Relaxed crystal structures

TmAuTe2 (P-3m1), relaxed in r2SCAN+rVV10:
{"group": "P-3m1", "cell": {"a": 4.312, "c": 6.726}, "sites": [["Au", "1a", 0, 0, 0], ["Tm", "1b", 0, 0, 0.5], ["Te", "2d", "1/3", "2/3", 0.2416]]}

TmAuTe2 (C2/m), relaxed in r2SCAN+rVV10:
{"group": "C2/m", "cell": {"a": 7.356, "b": 4.856, "c": 6.659, "beta": 101.36}, "sites": [["Au", "2a", 0, 0, 0], ["Tm", "2c", 0, 0, 0.5], ["Te", "4i", 0.3176, 0, 0.2615]]}

TmCuTe2 (P3m1), relaxed in r2SCAN+rVV10:
{"group": "P3m1", "cell": {"a": 4.285, "c": 6.807}, "sites": [["Tm", "1a", 0, 0, 0], ["Te", "1b", "1/3", "2/3", 0.2437], ["Cu", "1b", "1/3", "2/3", 0.6245], ["Te", "1c", "2/3", "1/3", 0.7277]]}

TbCuTe2 (P3m1), relaxed in r2SCAN+rVV10:
{"group": "P3m1", "cell": {"a": 4.325, "c": 6.851}, "sites": [["Tb", "1a", 0, 0, 0], ["Te", "1b", "1/3", "2/3", 0.2491], ["Cu", "1b", "1/3", "2/3", 0.6292], ["Te", "1c", "2/3", "1/3", 0.7231]]}

TmCuTe2 (P2/m), relaxed in r2SCAN:
{"group": "P2/m", "cell": {"a": 6.885, "b": 4.288, "c": 7.416, "beta": 91.74}, "sites": [["Tm", "1a", 0, 0, 0], ["Tm", "1f", 0, 0.5, 0.5], ["Cu", "2m", 0.3623, 0, 0.3471], ["Te", "2m", 0.2555, 0, 0.6786], ["Te", "2n", 0.2592, 0.5, 0.1692]]}

TmAgSe2 (P-3m1), relaxed in r2SCAN:
{"group": "P-3m1", "cell": {"a": 4.027, "c": 6.671}, "sites": [["Ag", "1a", 0, 0, 0], ["Tm", "1b", 0, 0, 0.5], ["Se", "2d", "1/3", "2/3", 0.2591]]}

TmAgPo2 (P-3m1), relaxed in r2SCAN+rVV10:
{"group": "P-3m1", "cell": {"a": 4.413, "c": 7.069}, "sites": [["Ag", "1a", 0, 0, 0], ["Tm", "1b", 0, 0, 0.5], ["Po", "2d", "1/3", "2/3", 0.2441]]}
